Relaxed structures: amorphous Sn52In20W18Zn10 oxide

A learned potential made each cell by melting and quenching, and DFT then relaxed it at 0 K.

A cell of the glass, with its volume free (In6O64Sn17W6Zn3), relaxed in r2SCAN+rVV10:
96
Lattice="10.9762 0 0 0 10.9762 0 0 0 10.9762" pbc="T T T"
In 2.517 7.43 0.006
O 6.955 7.902 0.037
O 8.52 10.411 0.014
Sn 7.244 4.494 0.245
Zn 3.947 5.101 0.541
O 0.391 10.816 0.737
W 10.698 5.007 0.768
O 1.772 5.534 0.814
O 9.121 4.147 0.987
O 10.245 6.63 1.047
O 3.372 0.455 1.261
O 4.23 6.876 1.383
O 2.134 8.718 1.546
Sn 4.782 2.05 1.711
O 3.468 3.643 1.673
O 6.407 3.384 1.838
O 7.086 5.879 1.843
Sn 6.226 7.756 1.913
In 8.216 0.152 1.959
Sn 1.809 10.569 2.181
O 0.307 4.059 2.298
O 9.558 1.554 2.372
O 7.801 9.092 2.381
O 6.271 0.726 2.566
O 4.951 9.048 2.694
Sn 2.111 4.613 2.784
Sn 3.303 8.026 3.104
Sn 6.936 4.537 3.412
O 1.321 1.014 3.478
O 2.073 6.467 3.513
O 9.786 9.956 3.515
O 4.267 2.141 3.642
O 2.092 9.532 3.915
O 6.954 7.615 4.014
Sn 10.287 1.119 4.143
W 8.668 8.632 4.079
O 5.376 5.451 4.228
O 9.741 7.204 4.29
O 8.621 4.453 4.397
Sn 5.756 1.075 4.472
O 2.587 4.159 4.745
O 6.336 3.029 4.931
Zn 4.462 3.769 4.873
O 8.468 1.213 5.024
O 10.928 2.867 4.975
O 3.89 7.66 5.004
O 4.076 10.958 5.122
Sn 2.013 0.067 5.312
In 2.451 6.181 5.648
Sn 5.716 7.057 5.592
O 0.051 0.088 5.748
Sn 9.489 5.722 5.703
O 8.351 9.265 5.71
O 0.424 5.185 5.76
Zn 8.095 2.984 5.91
O 6.299 0.356 6.223
O 2.256 1.917 6.227
W 1.098 3.307 6.33
O 7.551 6.5 6.296
O 4.461 5.738 6.739
In 8.339 0.069 6.814
Sn 4.707 10.217 6.89
O 5.629 8.521 6.991
O 2.61 10.062 7.033
O 1.693 7.381 7.117
O 8.756 4.413 7.173
O 2.124 4.541 7.386
O 9.977 6.706 7.479
O 8.199 1.975 7.71
O 0.01 2.888 7.693
O 5.242 3.524 8.1
Sn 8.118 6.576 8.235
Sn 1.613 8.919 8.32
O 4.576 0.537 8.409
In 0.782 5.884 8.379
W 4.786 5.221 8.522
O 6.111 6.401 8.607
O 7.181 10.716 8.617
O 8.242 8.448 8.843
O 0.118 10.275 8.782
In 6.3 1.793 8.881
Sn 9.251 3.384 8.872
O 3.337 5.882 9.446
O 8.38 5.299 9.708
O 0.928 7.566 9.652
O 2.035 1.146 9.835
O 2.972 9.327 9.793
O 10.893 4.565 9.862
O 10.186 1.854 10.006
W 0.389 0.552 10.067
O 7.663 2.845 10.095
W 7.311 9.477 10.06
Sn 3.924 0.088 10.272
O 5.436 4.73 10.413
O 5.654 10.049 10.626
O 5.025 1.761 10.722

A cell of the glass, with its volume free (In6O65Sn17W6Zn4), relaxed in r2SCAN+rVV10:
98
Lattice="10.9037 0 0 0 10.9037 0 0 0 10.9037" pbc="T T T"
O 5.948 4.754 0.084
O 1.618 4.969 0.107
O 7.46 2.277 0.381
O 3.873 10.114 0.549
Sn 5.56 2.787 0.641
O 1.741 1.623 0.732
O 3.797 3.706 0.895
O 7.521 7.105 0.889
Sn 8.544 0.591 0.962
Zn 8.589 3.776 1.006
O 1.688 8.07 1.051
O 10.526 10.869 1.068
O 10.048 5.969 1.161
Sn 1.95 3.465 1.477
Zn 1.084 6.369 1.543
O 4.101 6.612 1.565
O 8.175 9.451 1.576
Sn 3.517 8.625 1.777
O 9.574 2.363 2.001
Sn 1 0.591 2.346
O 7.798 5.034 2.305
In 6.01 6.571 2.334
O 6.008 2.929 2.571
W 8.991 6.402 2.617
O 5.488 8.689 2.6
O 1.191 4.827 2.729
O 2.271 10.029 2.834
O 7.679 0.628 2.918
O 10.505 7.844 2.886
O 1.609 2.265 3.212
O 7.766 7.551 3.46
Sn 7.208 9.56 3.459
O 2.535 7.813 3.555
Sn 8.673 2.239 3.76
W 0.859 8.774 3.764
O 0.067 10.429 3.824
O 3.358 4.15 4
O 9.574 5.688 4.115
Sn 5.302 3.552 4.277
O 5.54 5.681 4.257
O 4.494 1.622 4.437
Sn 1.345 3.812 4.538
In 3.307 6.178 4.472
O 10.293 3.366 4.695
O 7.559 3.5 4.809
O 5.766 10.057 4.929
O 8.421 9.562 5.11
O 9.254 1.08 5.204
O 1.423 5.685 5.372
O 0.578 8.309 5.422
W 4.61 0.316 5.619
O 2.934 10.569 5.84
Sn 9.109 4.505 5.88
O 1.948 2.884 6.246
O 5.17 3.826 6.261
O 3.925 6.66 6.376
W 9.308 10.63 6.417
Sn 5.683 5.762 6.454
O 9.858 6.302 6.648
O 6.381 7.703 6.752
O 0.174 10.813 6.798
O 7.606 5.373 6.979
Sn 0.9 6.751 7.05
O 5.298 1.077 7.05
Sn 8.269 7.411 7.33
O 9.651 3.365 7.411
O 2.187 8.225 7.426
O 9.305 9.028 7.42
O 8.291 0.658 7.607
Sn 1.994 10.206 7.639
O 1.2 4.853 7.904
Zn 5.106 2.744 8.04
W 1.891 3.109 8.052
In 4.392 7.844 8.136
O 2.097 1.255 8.312
O 4.038 9.945 8.306
O 5.356 5.777 8.537
Sn 8.602 2.382 8.732
O 6.847 3.281 8.653
O 3.475 3.629 8.72
O 0.212 6.996 8.991
O 7.988 6.957 9.277
O 0.567 2.934 9.407
Sn 7.085 5.173 9.386
O 1.187 9.917 9.426
In 10.823 5.099 9.731
O 3.253 7.217 9.734
O 6.005 8.651 9.687
O 9.413 1.185 10.039
O 4.938 1.619 10.004
O 8.9 4.273 10.007
Zn 1.473 8.102 10.018
Sn 5.054 10.522 9.969
In 0.548 0.805 10.108
O 9.147 9.056 10.073
In 3.849 5.486 10.558
W 7.627 8.646 10.736
O 6.98 10.573 10.743

A cell of the glass, with its volume free (In8O67Sn17W6Zn3), relaxed in r2SCAN+rVV10:
101
Lattice="11.0304 0 0 0 11.0304 0 0 0 11.0304" pbc="T T T"
O 8.657 3.68 0.247
O 3.425 4.032 0.226
O 4.308 6.839 0.225
O 1.22 7.4 0.55
O 3.451 9.723 0.685
O 0.673 10.417 0.664
Sn 8.577 1.729 0.758
O 6.163 4.835 0.928
O 5.992 10.311 0.903
Sn 5.45 1.272 1.013
W 4.408 5.26 1.037
O 7.308 8.065 1.049
O 1.745 1.807 1.082
Sn 0.007 8.653 1.54
O 10.934 4.25 1.605
W 9.47 5.23 1.565
Sn 2.354 10.959 1.697
O 6.975 2.032 2.011
O 10.002 6.834 2.343
W 6.536 9.107 2.321
O 4.117 0.853 2.433
O 9.665 1.469 2.426
O 3.652 5.744 2.567
In 0.526 2.442 2.656
O 8.349 4.627 2.775
O 1.496 9.375 2.772
O 9.788 9.479 2.921
O 4.898 8.731 2.982
O 7.303 10.508 3.08
O 4.841 3.428 3.316
O 1.821 0.769 3.592
O 7.345 7.823 3.648
In 6.878 3.234 3.701
O 2.149 3.405 3.936
Sn 3.551 1.991 4.023
In 8.909 0.287 4.15
O 10.582 3.381 4.324
Sn 9.294 8.098 4.299
In 3.652 5.019 4.492
Sn 1.136 10.076 4.644
O 4.923 6.615 4.928
O 7.455 1.622 5.042
O 1.566 5.59 4.97
O 2.559 8.647 5.002
Sn 4.498 8.56 5.028
O 10.711 0.411 5.184
O 0.043 8.441 5.154
O 4.137 0.818 5.405
O 7.156 4.4 5.364
In 6.933 6.441 5.384
W 0.715 3.973 5.546
O 8.629 9.59 5.508
O 5.901 9.808 5.462
O 8.991 6.609 5.573
O 4.239 3.606 5.942
Zn 1.335 7.274 5.873
Sn 5.903 0.597 6.255
O 1.267 2.447 6.36
O 1.67 10.6 6.616
In 8.211 3.276 6.715
O 10.492 4.538 6.662
O 6.7 7.781 7.032
O 3.881 8.182 7.046
Sn 0.144 0.905 7.143
O 2.257 4.776 7.176
O 6.183 2.426 7.279
Sn 8.182 9.252 7.415
O 7.353 0.071 7.521
O 9.524 1.994 7.545
Zn 9.467 6.147 7.466
O 4.977 5.504 7.571
W 4.829 3.654 7.724
O 0.462 6.728 7.765
O 4.616 0.018 7.915
Sn 3.042 9.845 7.867
O 10.038 10.388 8.072
O 8.279 4.723 8.262
Sn 5.259 7.313 8.359
O 9.089 7.762 8.439
O 3.446 2.866 8.476
W 1.58 5.556 8.579
Zn 8.436 0.966 8.851
O 1.097 0.956 9.012
O 2.901 6.583 9.242
O 1.716 9.265 9.263
O 5.748 3.832 9.386
O 7.275 9.414 9.355
O 4.408 8.815 9.451
O 1.033 4.232 9.651
O 6.639 6.651 9.71
In 5.616 10.623 9.733
Sn 11.005 10.411 9.855
Sn 7.363 4.756 10.057
In 2.317 2.383 10.188
Sn 8.221 7.916 10.278
O 9.62 0.828 10.385
O 6.987 1.309 10.491
O 4.165 1.134 10.57
Sn 2.815 8.182 10.718
O 9.869 8.911 10.875
O 8.88 6.059 10.976

A cell of the glass, with its volume free (In6O66Sn18W6Zn3), relaxed in r2SCAN+rVV10:
99
Lattice="11 0 0 0 11 0 0 0 11" pbc="T T T"
W 0.257 6.135 0.434
O 1.526 2.943 0.62
O 4.351 3.109 0.581
Sn 6.092 4.312 0.636
O 7.725 8.805 0.638
O 6.62 6.275 0.921
O 2.541 9.499 0.869
O 7.828 0.525 1.069
W 4.637 1.068 1.138
O 1.705 5.622 1.44
O 7.814 3.589 1.467
O 0.088 1.006 1.738
O 2.94 1.022 1.699
Sn 9.002 1.989 1.7
O 5.07 10.356 1.695
O 10.147 6.521 1.785
O 5.76 1.881 2.31
O 4.525 7.722 2.39
W 3.295 9.033 2.421
O 9.985 9.242 2.418
In 7.072 10.275 2.509
Sn 1.711 2.45 2.566
O 5.621 4.667 2.66
Sn 6.163 6.618 2.914
O 9.904 3.027 3.121
O 1.93 8.087 3.059
O 3.373 3.341 3.296
Zn 8.441 4.284 3.291
Sn 9.282 7.665 3.371
O 7.253 8.45 3.383
Sn 10.691 10.793 3.375
In 1.394 6.081 3.456
O 8.03 6.074 3.513
O 8.784 0.507 3.58
O 3.494 10.152 3.84
O 1.109 3.968 3.906
Sn 5.354 3.072 3.984
O 0.92 1.29 4.145
O 6.164 0.157 4.381
O 10.743 6.727 4.414
O 7.32 2.978 4.536
O 5.573 6.897 4.838
O 2.704 5.874 5.011
O 0.005 9.728 5.019
Sn 10.834 2.818 5.066
O 4.124 1.829 5.186
Sn 2.954 3.865 5.281
Sn 7.742 0.982 5.37
O 9.681 4.433 5.423
O 8.917 8.025 5.443
O 4.858 4.295 5.508
Sn 4.479 10.914 5.616
In 6.929 8.388 5.652
Sn 3.867 7.297 5.842
O 2.267 8.479 5.907
O 9.329 1.96 6.059
Sn 9.729 6.357 6.158
O 5 9.015 6.192
O 1.466 3.134 6.415
O 7.759 10.271 6.363
W 1.089 9.83 6.501
Sn 8.05 3.836 6.558
O 7.854 5.801 6.69
O 2.755 10.843 6.665
O 6.774 2.403 7.007
O 0.485 0.474 7.055
O 0.113 6.041 7.49
O 5.184 0.37 7.56
O 3.884 6.323 7.566
In 2.179 1.535 7.827
O 0.53 8.965 7.94
Zn 6.786 10.378 8.015
O 9.282 3.702 8.19
O 5.954 7.347 8.566
Sn 5.673 1.952 8.724
O 3.742 2.794 8.674
Sn 0.036 4.515 8.71
O 0.97 2.776 9.12
O 7.516 0.933 9.164
O 7.629 9.117 9.155
W 4.265 6.964 9.272
O 2.975 8.186 9.267
Zn 8.374 2.715 9.554
O 2.056 0.435 9.719
O 6.558 3.462 9.836
O 1.663 5.29 9.784
O 8.101 6.435 9.853
In 1.4 9.415 9.926
Sn 2.921 3.807 10.286
O 4.33 5.359 10.255
W 7.019 7.694 10.317
O 10.617 10.559 10.326
O 5.011 0.859 10.401
In 8.579 10.508 10.398
O 10.247 4.929 10.546
Sn 0.515 1.358 10.631
O 0.422 7.673 10.608
O 5.125 7.882 10.707
O 9.693 2.17 10.825

A cell of the glass, with its volume free (In6O65Sn17W6Zn4), relaxed in r2SCAN+rVV10:
98
Lattice="10.8704 0 0 0 10.8704 0 0 0 10.8704" pbc="T T T"
Sn 1.437 0.88 0.352
W 9.774 2.891 0.436
In 4.34 8.863 0.386
O 3.368 0.125 0.462
O 7.924 5.6 0.48
O 2.312 5.286 0.572
O 5.648 10.475 0.736
O 10.568 4.568 0.777
O 10.343 7.259 0.758
W 4.018 5.417 1.047
Sn 7.683 10.72 1.008
Sn 0.915 8.568 1.135
W 4.669 1.283 1.198
O 2.664 2.31 1.219
O 0.01 1.927 1.51
O 5.258 4.124 1.59
O 4.554 6.981 1.676
O 8.514 3.21 1.825
O 7.786 8.823 1.905
O 0.955 10.432 1.909
O 6.549 1.372 1.96
Sn 7.099 4.668 2.02
Zn 0.919 5.578 2.028
O 3.548 9.31 2.428
O 8.884 0.417 2.615
O 1.48 7.37 2.684
O 3.161 4.781 2.905
O 4.213 1.795 2.982
O 7.311 6.357 3.043
O 10.128 8.791 3.062
Sn 2.232 2.805 3.177
W 8.487 7.733 3.151
O 0.716 4.173 3.396
Sn 10.712 0.047 3.517
Sn 7.881 1.977 3.522
O 9.882 6.351 3.705
O 6.839 3.706 3.822
O 5.903 9.233 3.818
O 1.18 1.408 4.137
W 4.165 9.161 4.067
Sn 0.501 7.806 4.439
O 9.436 2.667 4.488
Sn 10.052 4.501 4.684
O 5.25 5.546 4.75
Sn 3.245 5.563 4.732
O 6.791 0.93 4.825
O 3.534 7.607 4.788
O 8.137 8.296 4.777
O 1.046 9.699 4.786
O 3.675 10.708 4.851
In 4.886 1.684 4.987
O 3.235 3.188 4.987
O 1.38 6.162 5.17
O 9.638 0.03 5.262
In 7.146 9.946 5.594
O 8.26 5.113 5.67
W 6.498 4.78 5.824
O 5.989 3.149 6.307
O 10.57 7.564 6.358
Sn 0.345 0.067 6.494
O 10.814 4.457 6.536
O 5.323 9.396 6.509
O 2.844 4.975 6.726
O 4.082 1.363 6.969
Sn 2.819 2.92 6.967
Zn 3.67 10.312 6.979
O 1.077 1.965 7.203
O 6.007 5.647 7.342
Sn 1.001 6.206 7.284
O 1.831 9.899 7.311
O 7.838 9.563 7.521
O 9.119 1.959 7.607
O 2.727 7.138 7.992
In 9.466 8.367 8.016
O 10.212 10.378 8.137
Sn 10.531 3.195 8.18
In 4.133 5.612 8.368
In 5.926 9.507 8.544
O 6.491 0.711 8.628
Zn 5.205 2.074 8.626
O 3.863 3.482 8.57
Sn 8.498 0.477 8.771
O 0.573 4.962 8.886
O 0.339 7.552 8.918
O 8.613 6.723 8.99
Sn 2.022 8.81 9.018
O 3.843 9.723 9.036
O 9.257 3.832 9.688
O 5.748 8.023 9.928
O 0.32 2.173 9.97
Sn 9.999 5.91 10.177
Zn 7.014 6.725 10.166
O 8.212 9.866 10.161
O 4.83 5.547 10.282
O 0.908 10.006 10.316
O 8.595 1.486 10.703
O 5.069 2.255 10.684
O 2.483 7.998 10.86

A cell of the glass, with its volume free (In8O67Sn17W6Zn3), relaxed in r2SCAN+rVV10:
101
Lattice="10.8996 0 0 0 10.8996 0 0 0 10.8996" pbc="T T T"
In 3.382 3.051 0.004
In 4.816 6.008 0.148
Sn 7.916 6.943 0.081
O 6.189 0.321 0.308
O 1.311 2.855 0.432
Sn 0.026 4.389 0.417
O 2.114 10.433 0.369
O 9.038 8.544 0.584
Sn 7.892 10.124 0.807
Sn 7.583 2.623 0.866
O 4.431 9.562 1.324
O 7.853 4.568 1.376
O 1.519 5.434 1.425
O 6.332 6.871 1.419
O 3.353 1.682 1.602
O 4.082 4.509 1.599
In 1.278 1.102 1.661
O 3.648 7.031 1.718
O 8.405 0.995 1.795
Sn 2.512 8.969 1.759
Sn 4.95 0.595 1.86
O 0.811 8.064 1.996
O 6.009 2.388 2.058
O 10.156 4.37 2.297
O 6.869 9.483 2.49
Sn 5.267 8.144 2.618
W 2.738 5.477 2.746
O 10.811 1.713 3.145
W 8.464 5.159 3.101
O 1.733 10.457 3.067
Zn 5.27 3.78 3.202
O 8.631 6.938 3.17
O 9.354 9.727 3.397
O 2.2 3.888 3.554
O 3.626 8.694 3.624
O 5.013 0.299 3.796
O 6.899 4.768 3.788
In 0.248 8.818 3.777
In 9.058 0.88 3.878
O 1.971 6.6 3.983
In 0.286 3.494 4.088
O 4.227 5.321 4.126
Sn 7.805 8.802 4.246
O 6.162 7.724 4.394
O 9.377 4.483 4.592
In 3.163 10.4 4.723
O 7.723 2.192 4.941
O 4.747 2.78 4.882
O 10.653 7.093 5.257
O 7.362 10.579 5.294
Sn 5.943 1.219 5.404
O 1.587 8.93 5.43
O 10.026 0.113 5.708
O 2.211 1.089 5.751
Sn 3.712 4.203 5.823
Zn 5.764 6.622 5.94
W 1.96 7.142 5.935
O 7.874 6.165 5.996
O 10.828 2.818 6.067
O 1.914 5.171 6.082
O 8.718 8.581 6.094
O 3.659 7.303 6.221
O 4.531 0.021 6.308
In 8.742 3.367 6.387
W 9.424 6.716 6.591
Sn 0.538 0.982 6.777
O 5.187 5.025 6.908
Sn 8.582 10.371 7.036
O 10.224 5.205 7.207
O 2.868 3.13 7.347
O 6.062 7.879 7.428
O 5.728 2.02 7.47
Sn 3.546 1.236 7.578
Zn 1.033 4.053 7.629
O 1.194 7.239 7.578
O 8.738 1.524 7.799
O 7.88 4.223 7.949
O 1.931 0.073 8.109
O 6.958 10.29 8.166
O 9.401 7.502 8.312
O 10.294 10.555 8.332
O 0.29 2.215 8.524
Sn 6.072 4.263 8.604
W 5.537 8.629 8.928
O 4.605 10.166 8.877
Sn 6.076 0.912 9.223
Sn 0.122 6.763 9.279
W 9.726 1.506 9.441
O 4.096 1.605 9.514
O 0.907 4.944 9.5
O 4.31 7.545 9.646
O 4.359 4.462 9.705
Sn 1.033 10.08 9.657
O 6.658 5.873 9.839
O 6.633 2.737 10.013
O 8.283 0.493 10.074
O 1.108 8.205 10.111
O 6.823 8.644 10.248
O 9.416 2.953 10.598
O 10.745 0.525 10.668
O 9.728 6.003 10.715
